Relaxed point defects in IrGaB2O6 (R-3)

Each is one defect in a periodic cell, named by the atoms that it adds and removes. Nearby atoms may have rearranged, and its site needn't be the most stable one. Unless it was free, the lattice is the bulk crystal's, which may come from another functional.

One Ga vacancy (B22Ga10Ir11O66, charge -3), loosely relaxed in r2SCAN:
109
Lattice="-2.3184 -1.3385 9.5682 -9.2735 2.677 -4.7841 2.3184 -9.3696 -4.7841" pbc="T T T"
Ga -6.955 -4.035 -7.18
O -3.031 -7.866 -6.003
B -6.949 -6.69 -5.976
O -5.576 -6.71 -6.03
B -2.291 -6.703 -6.017
O -7.626 -5.493 -6.045
O -5.368 -3.828 -6.018
O -7.908 -2.709 -6.024
Ir -4.622 -5.337 -4.804
Ir -6.953 -1.341 -4.784
O -6.286 -5.197 -3.723
B -4.683 -8.027 -3.596
O -1.397 -7.966 -3.562
B -0.024 -8.022 -3.556
O -3.93 -6.85 -3.558
O 0.716 -6.86 -3.569
O -1.667 -5.214 -3.568
B -6.93 -4.053 -3.594
O -8.326 -3.989 -3.563
O -3.686 -3.96 -3.572
B -2.314 -4.007 -3.567
O -8.624 -1.227 -3.566
O -3.983 -1.242 -3.551
B -9.268 -0.014 -3.558
O -8.539 1.148 -3.555
O 0.606 -9.233 -3.541
O -6.252 -2.819 -3.518
O -5.998 0.03 -3.549
Ga -2.37 -6.671 -2.397
Ga -9.255 -2.726 -2.401
Ga -4.666 -2.726 -2.382
Ga -6.951 1.357 -2.395
O -0.744 -6.486 -1.275
O -3.256 -5.36 -1.25
O -7.59 -0.13 -1.254
O -9.967 1.495 -1.259
O -2.963 -8.153 -1.217
B -9.225 -5.36 -1.191
B -4.665 -5.396 -1.182
B -0.013 -5.335 -1.247
O -5.305 -4.155 -1.219
O -0.65 -4.115 -1.235
O -7.682 -2.502 -1.214
O -3.047 -2.516 -1.229
O -5.574 -1.39 -1.206
O -0.946 -1.397 -1.215
B -6.949 -1.342 -1.223
B -2.318 -1.349 -1.22
O -2.964 -0.141 -1.22
O -5.327 -6.529 -1.057
O -7.912 -5.366 -1.067
Ir -4.616 -8.045 0.02
Ir -0.016 -8.022 -0.029
Ir -6.964 -3.998 0.022
Ir -2.318 -4.016 -0.007
Ir -9.263 -0.021 -0.027
Ir -4.633 0 0.009
Ir -0.011 -0.019 0.017
O 0.695 -9.538 1.056
O -8.315 1.347 1.063
O -1.668 -7.911 1.211
O -8.332 -6.675 1.241
B -6.958 -6.696 1.189
O -3.682 -6.651 1.238
B -2.313 -6.7 1.213
O -1.59 -5.531 1.203
O -8.635 -3.886 1.25
O -3.986 -3.883 1.23
B -9.276 -2.674 1.22
B -4.634 -2.665 1.241
O -1.368 -2.639 1.229
O -8.542 -1.514 1.211
O -3.893 -1.505 1.23
O -6.281 -7.893 1.256
O -6.258 -5.512 1.255
O -5.994 -2.604 1.273
O -6.27 0.138 1.253
Ga -2.261 -9.392 2.388
Ga -4.654 -5.365 2.375
Ga -6.969 -1.289 2.398
Ga -2.297 -1.328 2.402
O -5.239 -6.831 3.536
O -0.683 -6.832 3.528
O -0.959 -4.089 3.508
B -2.319 -4.029 3.54
O -9.972 -1.2 3.517
O -3.268 -0.045 3.542
O -0.703 -9.214 3.555
O -3.236 -8.101 3.558
O -3.061 -5.187 3.551
O -5.583 -4.058 3.552
B -6.958 -4.005 3.555
O -7.6 -2.792 3.562
O -2.967 -2.81 3.551
O -5.36 -1.163 3.579
B -9.294 0.034 3.592
O -7.899 -0.031 3.562
B -4.638 0.005 3.567
O -9.94 1.177 3.721
Ir -2.319 -6.694 4.769
Ir -4.634 -2.681 4.79
O -1.377 -5.304 5.987
O -3.904 -4.179 6.012
O -1.646 -2.542 6.002
B -6.939 -1.36 6.028
O -3.695 -1.337 6.031
B -2.287 -1.301 5.965
O -6.209 -0.208 6.056
Ga -2.283 -3.972 7.168

One Ga vacancy (B22Ga10Ir11O66, charge -2, atomic moments summing to 0.9 μB), loosely relaxed in r2SCAN:
109
Lattice="-2.3184 -1.3385 9.5682 -9.2735 2.677 -4.7841 2.3184 -9.3696 -4.7841" pbc="T T T"
Ga -6.957 -4.031 -7.18
O -3.035 -7.866 -6.004
B -6.95 -6.69 -5.972
O -5.574 -6.706 -6.024
B -2.296 -6.704 -6.016
O -7.629 -5.493 -6.035
O -5.362 -3.832 -6.016
O -7.904 -2.713 -6.022
Ir -4.624 -5.337 -4.802
Ir -6.952 -1.34 -4.788
O -6.279 -5.202 -3.735
B -4.685 -8.028 -3.601
O -1.394 -7.969 -3.561
B -0.02 -8.022 -3.557
O 0.719 -6.86 -3.569
O -3.941 -6.845 -3.564
O -1.667 -5.217 -3.57
B -6.927 -4.052 -3.599
O -8.323 -4 -3.566
O -3.688 -3.962 -3.577
B -2.313 -4.008 -3.568
O -8.623 -1.227 -3.564
O -3.984 -1.236 -3.552
B -9.271 -0.016 -3.561
O -6.002 0.033 -3.551
O -8.545 1.151 -3.556
O 0.616 -9.233 -3.543
O -6.251 -2.824 -3.519
Ga -2.363 -6.672 -2.4
Ga -9.258 -2.722 -2.404
Ga -4.661 -2.719 -2.383
Ga -6.95 1.351 -2.396
O -0.738 -6.496 -1.267
O -3.259 -5.365 -1.254
O -9.967 1.493 -1.252
O -2.968 -8.15 -1.216
B -9.223 -5.357 -1.187
B -4.663 -5.4 -1.182
B -0.009 -5.339 -1.244
O -5.314 -4.164 -1.222
O -0.649 -4.122 -1.234
O -7.683 -2.508 -1.212
O -3.046 -2.517 -1.229
O -5.576 -1.39 -1.206
O -0.945 -1.395 -1.21
B -6.95 -1.346 -1.221
B -2.32 -1.349 -1.219
O -7.598 -0.134 -1.249
O -2.965 -0.139 -1.218
O -5.329 -6.537 -1.053
O -7.904 -5.365 -1.058
Ir -4.619 -8.037 0.022
Ir -0.014 -8.026 -0.022
Ir -6.964 -4 0.022
Ir -2.319 -4.017 -0.012
Ir -9.261 -0.018 -0.026
Ir -4.635 0 0.013
Ir -0.01 -0.019 0.014
O 0.699 -9.533 1.051
O -8.322 1.349 1.053
O -6.278 -7.893 1.249
O -1.665 -7.913 1.212
O -8.332 -6.68 1.237
B -6.957 -6.696 1.186
O -3.683 -6.657 1.237
B -2.311 -6.7 1.213
O -6.258 -5.51 1.249
O -1.591 -5.532 1.204
O -8.627 -3.883 1.245
O -3.986 -3.886 1.226
B -9.275 -2.671 1.218
B -4.633 -2.668 1.238
O -1.371 -2.642 1.229
O -8.542 -1.509 1.209
O -3.896 -1.506 1.231
O -5.997 -2.611 1.263
O -6.275 0.141 1.253
Ga -2.267 -9.392 2.391
Ga -4.649 -5.359 2.379
Ga -6.964 -1.291 2.399
Ga -2.302 -1.332 2.399
O -5.25 -6.83 3.539
O -0.677 -6.833 3.526
O -3.057 -5.187 3.55
O -0.955 -4.082 3.517
B -2.32 -4.025 3.543
O -9.972 -1.196 3.517
O -3.268 -0.037 3.545
O -0.694 -9.216 3.559
O -3.24 -8.097 3.557
O -5.581 -4.055 3.553
B -6.955 -4.003 3.556
O -7.601 -2.791 3.559
O -2.966 -2.807 3.554
O -5.361 -1.161 3.578
B -9.297 0.034 3.596
O -7.9 -0.018 3.563
B -4.64 0.007 3.568
O -9.945 1.183 3.731
Ir -2.317 -6.694 4.768
Ir -4.633 -2.68 4.791
O -1.375 -5.305 5.987
O -3.905 -4.179 6.012
O -1.637 -2.536 6.003
B -6.942 -1.357 6.025
O -3.692 -1.334 6.034
B -2.288 -1.3 5.964
O -6.215 -0.2 6.047
Ga -2.287 -3.981 7.169

One Ir vacancy (B22Ga11Ir10O66, charge -3), loosely relaxed in r2SCAN:
109
Lattice="-2.3184 -1.3385 9.5682 -9.2735 2.677 -4.7841 2.3184 -9.3696 -4.7841" pbc="T T T"
Ga -6.949 -4.07 -7.213
O -3.047 -7.856 -6.024
O -5.572 -6.75 -5.959
B -6.946 -6.696 -6.005
B -2.327 -6.686 -6.013
O -7.581 -5.476 -5.953
O -7.893 -2.732 -6.019
O -5.36 -3.828 -5.95
Ir -4.639 -5.352 -4.767
Ir -6.95 -1.349 -4.783
B 0.015 -8.061 -3.554
O -5.994 -7.992 -3.586
B -4.633 -8.038 -3.574
O -1.388 -7.961 -3.603
O -3.911 -6.866 -3.561
O 0.709 -6.847 -3.565
O -1.674 -5.231 -3.564
O -8.318 -3.987 -3.555
O -3.693 -3.971 -3.553
B -2.317 -4.017 -3.581
O -8.629 -1.253 -3.585
O -3.967 -1.22 -3.566
O -6.296 -5.243 -3.52
B -6.946 -4.033 -3.543
O -6.228 -2.858 -3.533
B -9.235 0.019 -3.549
O -5.993 0.018 -3.549
O 0.628 -9.22 -3.429
O -8.531 1.125 -3.425
Ga -2.307 -6.706 -2.41
Ga -9.269 -2.677 -2.394
Ga -4.62 -2.68 -2.375
Ga -6.993 1.355 -2.434
Ga -7.002 -6.733 -2.336
O -0.966 -1.401 -1.375
B -2.276 -1.346 -1.25
O -2.976 -8.158 -1.241
O -5.347 -6.533 -1.222
O -0.722 -6.529 -1.231
O -7.906 -5.382 -1.212
B -4.63 -5.368 -1.218
O -3.255 -5.399 -1.24
B 0.007 -5.361 -1.231
O -5.284 -4.159 -1.218
O -0.65 -4.159 -1.241
O -7.677 -2.511 -1.224
O -3.066 -2.512 -1.207
O -5.571 -1.4 -1.222
B -6.946 -1.346 -1.206
O -7.573 -0.137 -1.176
O -2.979 -0.138 -1.232
O -10.001 1.511 -1.197
Ir -4.633 -8.035 0.008
Ir -0.003 -8.031 0
Ir -6.956 -4.02 0.005
Ir -2.308 -4.014 -0.01
Ir -9.267 -0.003 -0.004
Ir -4.63 0.003 -0.013
O 0.735 -9.545 1.191
O -6.29 -7.892 1.228
O -1.695 -7.895 1.174
B -6.994 -6.684 1.247
B -2.321 -6.687 1.203
O -3.696 -6.633 1.22
O -6.203 -5.518 1.203
O -1.59 -5.522 1.222
O -8.617 -3.875 1.238
O -3.981 -3.875 1.213
B -9.274 -2.671 1.227
B -4.636 -2.666 1.214
O -6.011 -2.635 1.236
O -1.36 -2.65 1.207
O -8.543 -1.504 1.227
O -3.921 -1.5 1.218
O -6.288 0.127 1.235
O -8.304 -6.628 1.372
Ga -2.265 -1.302 2.331
Ga -2.274 -9.389 2.429
Ga -4.647 -5.35 2.371
Ga -6.957 -1.326 2.405
O -0.736 -9.157 3.419
O -9.894 1.188 3.425
O -3.275 -8.051 3.544
B -0.031 -8.052 3.544
O -3.04 -5.173 3.528
B -2.322 -3.998 3.538
O -0.949 -4.048 3.549
O -2.973 -2.79 3.516
O -5.3 -6.811 3.56
O -0.637 -6.78 3.58
O -5.573 -4.061 3.551
B -6.949 -4.017 3.579
O -7.59 -2.802 3.56
O -9.974 -1.186 3.561
O -5.354 -1.165 3.556
O -7.877 -0.073 3.598
B -9.281 0.029 3.55
B -4.632 0.006 3.57
O -3.271 -0.04 3.582
Ir -2.319 -6.681 4.778
Ir -4.625 -2.679 4.764
O -3.906 -4.205 5.947
O -1.684 -2.558 5.948
O -1.373 -5.303 6.015
B -6.941 -1.346 6.008
O -3.693 -1.283 5.956
B -2.319 -1.338 5.999
O -6.221 -0.176 6.019
Ga -2.316 -3.964 7.21

One B vacancy (B21Ga11Ir11O66, charge -3), loosely relaxed in r2SCAN:
109
Lattice="-2.3184 -1.3385 9.5682 -9.2735 2.677 -4.7841 2.3184 -9.3696 -4.7841" pbc="T T T"
Ga -6.981 -4.168 -7.085
O -5.426 -6.598 -6.077
O -7.799 -5.42 -6.087
O -2.988 -7.897 -5.989
B -2.303 -6.718 -5.993
O -5.351 -3.858 -5.993
O -7.901 -2.651 -5.992
Ir -4.599 -5.375 -4.796
Ir -6.963 -1.307 -4.754
O 0.65 -9.254 -3.635
B -4.639 -8.048 -3.598
B 0.033 -8.033 -3.558
O -3.898 -6.889 -3.57
O 0.73 -6.853 -3.614
O -6.291 -5.211 -3.58
O -1.673 -5.214 -3.557
B -6.953 -4.012 -3.596
O -8.326 -3.947 -3.57
O -6.234 -2.832 -3.557
O -8.54 1.171 -3.629
O -1.354 -7.997 -3.536
B -2.326 -3.999 -3.533
O -3.684 -3.941 -3.471
O -8.631 -1.193 -3.53
O -4.007 -1.178 -3.522
O -6.036 0.075 -3.504
Ga -6.96 -6.693 -2.496
Ga -2.314 -6.697 -2.401
Ga -4.647 -2.665 -2.378
Ga -7.07 1.44 -2.295
O -5.378 -6.524 -1.259
O -7.888 -5.383 -1.256
O -0.944 -1.374 -1.259
O -9.948 1.297 -1.29
O -0.94 -9.398 -1.225
O -2.958 -8.159 -1.239
O -0.734 -6.472 -1.238
B -9.261 -5.35 -1.229
B -4.652 -5.36 -1.238
O -3.282 -5.414 -1.232
B 0.009 -5.316 -1.225
O -5.295 -4.143 -1.215
O -0.66 -4.108 -1.239
O -7.674 -2.52 -1.213
O -3.044 -2.494 -1.205
O -5.579 -1.393 -1.193
B -6.957 -1.34 -1.204
B -2.312 -1.332 -1.219
O -7.616 -0.15 -1.214
O -2.966 -0.125 -1.235
Ir -4.64 -8.019 -0.022
Ir -0.006 -7.978 -0.028
Ir -6.958 -4.03 0.023
Ir -2.322 -4.019 -0.011
Ir -9.308 -0.03 -0.027
Ir -4.61 -0.014 0.027
O -8.33 -6.639 1.146
O 0.709 -9.523 1.187
O -6.296 -7.906 1.157
B -6.967 -6.714 1.218
B -2.339 -6.697 1.241
O -3.714 -6.636 1.211
O -1.608 -5.527 1.225
O -3.979 -3.902 1.229
O -1.386 -2.636 1.159
B -0.016 -2.65 1.227
O -6.296 0.108 1.225
O -8.325 1.352 1.199
O -1.701 -7.896 1.295
O -6.242 -5.529 1.251
O -8.623 -3.938 1.262
B -9.25 -2.719 1.274
O -5.99 -2.654 1.253
B -4.606 -2.676 1.252
O -8.529 -1.556 1.309
O -3.885 -1.518 1.276
Ga -2.318 -9.362 2.389
Ga -4.657 -5.365 2.399
Ga -0.002 -5.347 2.391
Ga -6.952 -1.355 2.406
Ga -2.162 -1.291 2.486
O -0.711 -9.193 3.533
O -3.067 -5.201 3.545
B -9.27 0.014 3.549
O -9.916 1.222 3.505
O -3.245 -8.077 3.573
O -5.26 -6.84 3.556
O -0.64 -6.815 3.571
O -5.589 -4.065 3.577
O -0.981 -4.09 3.551
B -6.969 -4.029 3.587
B -2.354 -4.024 3.56
O -7.6 -2.807 3.604
O -3.025 -2.835 3.574
O -9.995 -1.154 3.557
O -5.365 -1.163 3.571
O -7.896 -0.044 3.563
B -4.621 0.001 3.557
Ir -2.318 -6.693 4.781
Ir -4.656 -2.676 4.794
O -1.36 -5.322 6.019
O -3.901 -4.179 6.003
O -1.689 -2.545 5.991
B -6.991 -1.307 6.039
O -3.7 -1.283 5.989
B -2.319 -1.322 5.956
O -6.244 -0.149 6.006
Ga -2.302 -4.002 7.158
Ir -2.309 -1.335 9.529

One B vacancy (B21Ga11Ir11O66, charge -2, atomic moments summing to 0.9 μB), loosely relaxed in r2SCAN:
109
Lattice="-2.3184 -1.3385 9.5682 -9.2735 2.677 -4.7841 2.3184 -9.3696 -4.7841" pbc="T T T"
Ga -6.978 -4.155 -7.102
O -5.423 -6.516 -6.149
O -7.825 -5.441 -6.091
O -3.012 -7.886 -5.992
B -2.307 -6.716 -5.99
O -5.363 -3.855 -5.986
O -7.898 -2.674 -5.996
Ir -4.61 -5.368 -4.801
Ir -6.958 -1.314 -4.763
O 0.649 -9.259 -3.63
B -4.639 -8.047 -3.592
B 0.024 -8.041 -3.559
O -3.904 -6.883 -3.575
O 0.725 -6.86 -3.591
O -6.293 -5.216 -3.602
O -8.322 -3.954 -3.577
B -6.948 -4.008 -3.599
O -6.231 -2.833 -3.555
O -8.55 1.172 -3.606
O -1.36 -7.999 -3.536
O -1.666 -5.221 -3.548
O -3.687 -3.963 -3.489
B -2.322 -4.008 -3.534
O -8.623 -1.201 -3.538
O -4.007 -1.186 -3.531
O -6.038 0.071 -3.513
Ga -6.957 -6.69 -2.472
Ga -2.316 -6.698 -2.396
Ga -4.644 -2.667 -2.379
Ga -7.056 1.429 -2.315
O -5.373 -6.526 -1.257
O -7.887 -5.379 -1.263
O -0.945 -1.381 -1.255
O -0.933 -9.406 -1.219
O -2.955 -8.161 -1.233
O -0.736 -6.482 -1.216
B -4.648 -5.359 -1.233
O -3.276 -5.411 -1.225
B -9.261 -5.35 -1.228
B 0.01 -5.323 -1.218
O -5.297 -4.145 -1.223
O -0.655 -4.116 -1.232
O -7.676 -2.512 -1.218
O -3.046 -2.502 -1.209
O -5.584 -1.385 -1.199
B -6.959 -1.334 -1.206
B -2.315 -1.338 -1.219
O -7.618 -0.133 -1.208
O -2.968 -0.129 -1.233
O -9.955 1.344 -1.225
Ir -4.635 -8.023 -0.017
Ir -0.002 -7.99 -0.025
Ir -6.958 -4.024 0.018
Ir -2.321 -4.022 -0.006
Ir -9.301 -0.037 -0.015
Ir -4.616 -0.013 0.025
O -8.337 -6.628 1.131
O 0.709 -9.517 1.18
O -6.301 -7.907 1.168
B -6.971 -6.709 1.221
B -2.333 -6.695 1.242
O -3.708 -6.642 1.22
O -1.604 -5.525 1.232
O -3.981 -3.899 1.227
B -4.609 -2.672 1.246
B -0.008 -2.663 1.217
O -5.992 -2.649 1.248
O -1.379 -2.644 1.18
O -6.298 0.113 1.231
O -8.328 1.366 1.188
O -1.686 -7.896 1.277
O -6.243 -5.529 1.253
O -8.62 -3.936 1.264
B -9.251 -2.719 1.267
O -8.531 -1.551 1.29
O -3.885 -1.511 1.269
Ga -2.319 -9.365 2.392
Ga -4.65 -5.359 2.398
Ga -0.001 -5.349 2.394
Ga -6.949 -1.354 2.404
Ga -2.167 -1.307 2.476
O -0.71 -9.195 3.532
O -9.92 1.221 3.505
O -3.249 -8.083 3.572
O -5.258 -6.832 3.575
O -0.641 -6.816 3.572
O -3.061 -5.202 3.553
O -5.591 -4.068 3.577
O -0.975 -4.081 3.556
B -6.969 -4.026 3.585
B -2.35 -4.025 3.564
O -7.602 -2.806 3.593
O -3.014 -2.83 3.57
O -9.996 -1.154 3.561
O -5.36 -1.165 3.573
B -9.269 0.014 3.55
O -7.894 -0.04 3.56
B -4.619 -0.004 3.561
Ir -2.319 -6.696 4.787
Ir -4.655 -2.681 4.795
O -1.36 -5.325 6.019
O -3.906 -4.183 6.008
O -1.683 -2.541 5.987
B -6.989 -1.314 6.034
O -3.7 -1.286 5.993
B -2.323 -1.322 5.955
O -6.243 -0.154 6.009
Ga -2.303 -4.006 7.162
Ir -2.315 -1.337 9.533

One interstitial O atom (B22Ga11Ir11O67, charge -2), loosely relaxed in r2SCAN:
111
Lattice="-2.3184 -1.3385 9.5682 -9.2735 2.677 -4.7841 2.3184 -9.3696 -4.7841" pbc="T T T"
Ga -6.969 -4.009 -7.234
O -5.349 -3.914 -6.307
O -7.631 -5.515 -6.054
O -3.056 -7.847 -6.016
O -5.623 -6.845 -6.038
B -6.987 -6.733 -6.042
B -2.345 -6.666 -6.009
O -7.914 -2.729 -6.011
Ir -4.752 -5.279 -4.963
Ir -6.973 -1.341 -4.771
O -4.345 -3.362 -4.437
O 0.634 -9.241 -3.576
O -6.019 -7.976 -3.585
B -4.634 -7.996 -3.58
B -0.03 -8.033 -3.572
O 0.714 -6.873 -3.581
O -3.954 -6.795 -3.581
O -1.568 -5.266 -3.594
O -6.363 -5.174 -3.632
O -8.413 -3.982 -3.586
B -7.039 -3.981 -3.559
O -8.669 -1.203 -3.559
O -6.003 0.033 -3.567
O -8.554 1.165 -3.594
O -1.4 -7.985 -3.546
O -3.914 -1.16 -3.48
O -6.426 -2.776 -3.404
B -2.178 -4.039 -3.34
O -3.28 -4.156 -2.667
Ga -4.567 -2.787 -2.532
Ga -6.939 -6.671 -2.447
Ga -2.388 -6.621 -2.39
Ga -6.959 1.311 -2.406
O -5.376 -6.56 -1.266
O -7.893 -5.405 -1.272
O -2.993 -8.166 -1.246
O -0.745 -6.522 -1.243
B -0.016 -5.355 -1.224
O -5.298 -4.183 -1.22
O -0.663 -4.142 -1.22
O -7.719 -2.497 -1.181
B -6.94 -1.359 -1.226
O -5.574 -1.392 -1.249
O -0.94 -1.366 -1.246
B -2.321 -1.312 -1.156
O -7.609 -0.149 -1.247
O -2.959 -0.086 -1.198
O -10.046 1.478 -1.242
B -4.642 -5.393 -1.143
O -3.066 -2.42 -1.017
O -3.3 -5.577 -0.89
Ir -4.653 -8.043 0
Ir -0.031 -8.04 -0.027
Ir -6.962 -4.024 -0.029
Ir -2.338 -4.022 0.042
Ir -9.274 -0.002 -0.015
Ir -4.659 0.012 -0.005
O -6.201 -5.563 1.112
O -6.044 -2.607 1.141
O 0.711 -9.533 1.199
O -6.323 -7.925 1.213
O -1.689 -7.923 1.205
O -8.335 -6.659 1.162
B -6.96 -6.702 1.173
B -2.352 -6.713 1.235
O -1.623 -5.55 1.242
O -8.642 -3.875 1.168
O -4.001 -3.868 1.206
B -9.277 -2.668 1.2
B -4.673 -2.666 1.201
B -0.025 -2.664 1.208
O -1.393 -2.595 1.21
O -8.556 -1.496 1.236
O -6.323 0.149 1.223
O -3.722 -6.715 1.318
O -3.972 -1.482 1.271
Ga -2.336 -9.375 2.392
Ga -4.669 -5.326 2.378
Ga -0.015 -5.348 2.388
Ga -6.979 -1.422 2.426
Ga -2.355 -1.339 2.372
O -5.526 -3.917 3.332
O -0.722 -9.199 3.536
B 0.009 -8.035 3.522
O -5.326 -6.801 3.511
O -0.642 -6.831 3.511
O -3.036 -5.199 3.539
O -2.975 -2.818 3.534
O -9.986 -1.172 3.531
O -3.29 -0.055 3.541
B -9.275 0.004 3.541
O -7.904 -0.04 3.541
B -4.667 -0.003 3.543
O -9.931 1.213 3.53
O -3.284 -8.071 3.576
O -0.952 -4.059 3.555
B -2.328 -4.029 3.555
O -5.387 -1.173 3.566
O -7.605 -2.844 3.653
B -6.895 -4.12 3.84
Ir -2.299 -6.699 4.759
Ir -4.628 -2.69 4.752
O -1.374 -5.31 6
O -3.828 -4.182 5.96
O -1.658 -2.536 5.996
B -6.942 -1.339 6.024
O -3.697 -1.306 6.014
B -2.327 -1.335 5.993
O -6.246 -0.151 6.019
Ga -2.315 -3.997 7.172
Ir -2.324 -1.341 9.54

One interstitial O atom (B22Ga11Ir11O67, charge -1, atomic moments summing to 0.9 μB), loosely relaxed in r2SCAN:
111
Lattice="-2.3184 -1.3385 9.5682 -9.2735 2.677 -4.7841 2.3184 -9.3696 -4.7841" pbc="T T T"
Ga -6.99 -4.013 -7.261
O -5.339 -3.932 -6.358
O -7.627 -5.51 -6.058
O -3.062 -7.849 -6.014
O -5.62 -6.837 -6.005
B -6.992 -6.729 -6.034
B -2.347 -6.674 -6.008
O -7.911 -2.733 -6.014
Ir -4.75 -5.266 -4.975
Ir -6.977 -1.347 -4.774
O -4.441 -3.425 -4.46
O -6.355 -5.179 -3.667
O 0.632 -9.243 -3.577
O -6.022 -7.973 -3.579
B -4.64 -7.986 -3.587
O -1.404 -7.984 -3.551
B -0.033 -8.037 -3.578
O 0.704 -6.873 -3.59
O -3.958 -6.778 -3.605
O -1.581 -5.257 -3.575
O -8.397 -3.977 -3.579
B -7.029 -3.981 -3.57
O -8.662 -1.204 -3.56
O -6.005 0.024 -3.565
O -8.556 1.169 -3.583
O -3.934 -1.188 -3.486
O -6.384 -2.781 -3.433
B -2.164 -4.02 -3.327
O -3.309 -4.081 -2.717
Ga -6.949 -6.686 -2.432
Ga -2.371 -6.641 -2.391
Ga -4.565 -2.726 -2.396
Ga -6.962 1.309 -2.413
O -5.367 -6.561 -1.272
O -7.891 -5.398 -1.276
O -2.995 -8.17 -1.248
O -0.739 -6.527 -1.243
B -4.637 -5.392 -1.161
B -0.014 -5.358 -1.223
O -5.3 -4.182 -1.217
O -0.663 -4.143 -1.219
O -7.709 -2.505 -1.198
B -6.949 -1.357 -1.225
O -5.578 -1.392 -1.235
O -0.938 -1.366 -1.241
O -7.609 -0.147 -1.246
O -2.963 -0.084 -1.2
O -10.041 1.481 -1.24
B -2.313 -1.302 -1.147
O -3.064 -2.41 -0.998
O -3.285 -5.552 -0.946
Ir -4.65 -8.047 -0.004
Ir -0.025 -8.038 -0.025
Ir -6.963 -4.026 -0.024
Ir -2.33 -4.019 0.046
Ir -9.274 -0.002 -0.011
Ir -4.658 0.016 0.002
O -6.194 -5.564 1.104
O 0.712 -9.531 1.204
O -6.318 -7.924 1.219
O -1.684 -7.924 1.205
O -8.332 -6.661 1.157
B -6.957 -6.702 1.169
B -2.343 -6.714 1.227
O -1.615 -5.55 1.231
O -8.642 -3.877 1.163
O -3.997 -3.863 1.211
B -9.277 -2.669 1.198
B -4.669 -2.662 1.213
B -0.023 -2.665 1.215
O -6.041 -2.62 1.168
O -1.392 -2.603 1.219
O -8.554 -1.497 1.236
O -6.321 0.163 1.223
O -3.715 -6.707 1.294
O -3.974 -1.475 1.278
Ga -2.332 -9.373 2.391
Ga -4.652 -5.331 2.357
Ga -0.021 -5.347 2.39
Ga -6.977 -1.408 2.422
Ga -2.354 -1.338 2.38
O -5.531 -3.963 3.383
O -0.721 -9.2 3.538
B 0.006 -8.033 3.522
O -5.338 -6.802 3.512
O -0.649 -6.83 3.515
O -3.04 -5.197 3.534
O -2.98 -2.816 3.549
O -9.986 -1.177 3.546
O -3.29 -0.054 3.549
O -7.902 -0.049 3.547
O -9.928 1.208 3.541
O -3.291 -8.064 3.569
O -0.954 -4.058 3.56
B -2.33 -4.026 3.562
O -7.614 -2.86 3.642
O -5.389 -1.181 3.576
B -9.273 -0.001 3.551
B -4.666 -0.009 3.551
B -6.919 -4.122 3.78
Ir -2.308 -6.697 4.761
Ir -4.63 -2.695 4.772
O -1.373 -5.312 6.002
O -3.805 -4.177 5.96
O -1.65 -2.534 6.004
B -6.944 -1.349 6.022
O -3.695 -1.308 6.01
B -2.323 -1.336 5.995
O -6.245 -0.163 6.017
Ga -2.303 -3.994 7.177
Ir -2.322 -1.339 9.544

One interstitial Ga atom (B22Ga12Ir11O66, charge +3), loosely relaxed in r2SCAN:
111
Lattice="-2.3184 -1.3385 9.5682 -9.2735 2.677 -4.7841 2.3184 -9.3696 -4.7841" pbc="T T T"
Ga -7.051 -4.06 -7.226
O -5.361 -3.826 -6.141
O -3.053 -7.877 -6.003
B -6.968 -6.695 -5.999
O -5.584 -6.737 -6.004
B -2.317 -6.716 -6.004
O -7.609 -5.48 -6.003
O -7.914 -2.734 -6.012
Ir -4.638 -5.393 -4.82
Ir -6.996 -1.344 -4.815
Ir -9.268 2.668 -4.776
Ga -4.656 -2.693 -4.501
O 0.644 -9.248 -3.567
B -4.665 -8.006 -3.583
O -1.391 -7.989 -3.56
B -0.02 -8.047 -3.58
O 0.696 -6.872 -3.587
O -3.936 -6.833 -3.579
O -6.297 -5.264 -3.56
O -8.604 -1.229 -3.575
B -9.262 -0.007 -3.565
O -6.035 0.021 -3.563
O -8.543 1.161 -3.558
O -1.671 -5.228 -3.546
B -6.989 -4.094 -3.539
O -8.336 -4.001 -3.535
O -3.691 -3.971 -3.522
B -2.262 -4.014 -3.544
O -6.241 -2.877 -3.521
O -4 -1.226 -3.535
Ga -6.985 -6.736 -2.376
Ga -2.314 -6.709 -2.378
Ga -6.971 1.338 -2.393
Ga -4.633 -2.699 -1.873
O -2.982 -8.164 -1.234
O -5.361 -6.582 -1.223
O -0.728 -6.54 -1.227
O -7.9 -5.409 -1.212
B -4.628 -5.437 -1.187
O -3.263 -5.401 -1.228
B -0.019 -5.366 -1.219
O -5.324 -4.233 -1.152
O -0.66 -4.15 -1.221
O -7.688 -2.534 -1.224
O -0.913 -1.373 -1.231
B -7.023 -1.337 -1.194
B -2.27 -1.312 -1.187
O -7.646 -0.129 -1.238
O -2.98 -0.144 -1.231
O -9.999 1.505 -1.226
O -2.966 -2.515 -1.148
O -5.634 -1.348 -1.15
Ir -4.637 -8.061 0.004
Ir -0.004 -8.048 0
Ir -6.984 -4.041 0.031
Ir -2.294 -4.046 0.039
Ir -9.292 -0.003 0
Ir -4.64 0.014 0.023
O 0.705 -9.553 1.231
O -6.302 -7.919 1.23
O -1.658 -7.943 1.223
O -8.335 -6.663 1.231
B -6.964 -6.717 1.224
O -3.675 -6.686 1.197
B -2.298 -6.733 1.211
O -1.586 -5.557 1.237
O -6.234 -5.536 1.247
O -8.636 -3.895 1.25
O -3.978 -3.901 1.246
B -9.288 -2.671 1.216
O -1.361 -2.658 1.237
O -8.553 -1.509 1.213
O -3.923 -1.515 1.24
O -6.305 0.166 1.207
O -8.35 1.375 1.224
O -6.021 -2.66 1.271
B -4.629 -2.69 1.273
Ga -4.562 -5.432 2.349
Ga -6.949 -1.248 2.344
Ga -2.306 -9.372 2.409
Ga -0.025 -5.376 2.41
Ga -2.304 -1.33 2.388
B -6.955 -4.018 3
O -5.608 -4.078 3.446
O -7.592 -2.826 3.431
O -0.721 -9.224 3.561
O -3.264 -8.082 3.555
B -0.007 -8.049 3.573
O -5.285 -6.836 3.555
O -0.659 -6.838 3.573
O -3.052 -5.188 3.565
O -0.949 -4.061 3.554
B -2.319 -4.024 3.564
O -2.971 -2.805 3.555
O -9.993 -1.195 3.559
O -5.36 -1.165 3.553
O -7.899 -0.068 3.572
B -9.272 -0.016 3.575
B -4.629 0.007 3.561
O -3.259 -0.043 3.557
O -9.929 1.184 3.571
Ir -4.607 -2.663 4.745
Ir -2.326 -6.699 4.777
O -1.385 -5.32 6.004
O -3.91 -4.172 6
O -1.67 -2.566 6.014
B -2.322 -1.359 5.997
B -6.994 -1.308 6.027
O -3.707 -1.327 5.986
O -6.238 -0.189 6.036
Ga -2.306 -4.024 7.174
